Relaxed surfaces of PdNiB2N2Sr2 (P-4m2)

Miller indices refer to the conventional cell with roughly a = 3.8 Å, c = 7.8 Å. A slab's termination, or an adsorbate's site, needn't be the most stable one. Unless it was free, the lattice is the bulk crystal's, which may come from another functional.

A (001) slab (4 B, 4 N, 2 Ni, 2 Pd and 4 Sr atoms), relaxed in PBEsol:
16
Lattice="3.7494 0 0 0 3.7494 0 0 0 28.3251" pbc="T T F"
Sr 0 1.875 7.685
N 1.875 0 7.761
B 1.875 0 9.14
Pd 0 0 10.284
Ni 1.875 1.875 10.285
B 0 1.875 11.45
N 0 1.875 12.83
Sr 1.875 0 12.876
Sr 0 1.875 15.449
N 1.875 0 15.495
B 1.875 0 16.875
Pd 0 0 18.041
Ni 1.875 1.875 18.04
B 0 1.875 19.185
Sr 1.875 0 20.64
N 0 1.875 20.564

A (001) slab with B2N2Pd2Sr4 beyond the crystal's formula (4 B, 4 N, 1 Ni, 3 Pd and 6 Sr atoms), relaxed in PBEsol:
18
Lattice="3.7494 0 0 0 3.7494 0 0 0 36.0721" pbc="T T F"
Sr 1.771 1.771 8.943
Pd 3.645 3.645 10.359
B 3.645 1.771 11.485
N 3.645 1.771 12.846
Sr 1.771 3.645 12.869
Sr 3.645 1.771 15.458
N 1.771 3.645 15.494
B 1.771 3.645 16.875
Ni 1.771 1.771 18.036
Pd 3.645 3.645 18.036
B 3.645 1.771 19.197
N 3.645 1.771 20.578
Sr 1.771 3.645 20.614
Sr 3.645 1.771 23.203
N 1.771 3.645 23.226
B 1.771 3.645 24.587
Pd 3.645 3.645 25.713
Sr 1.771 1.771 27.129
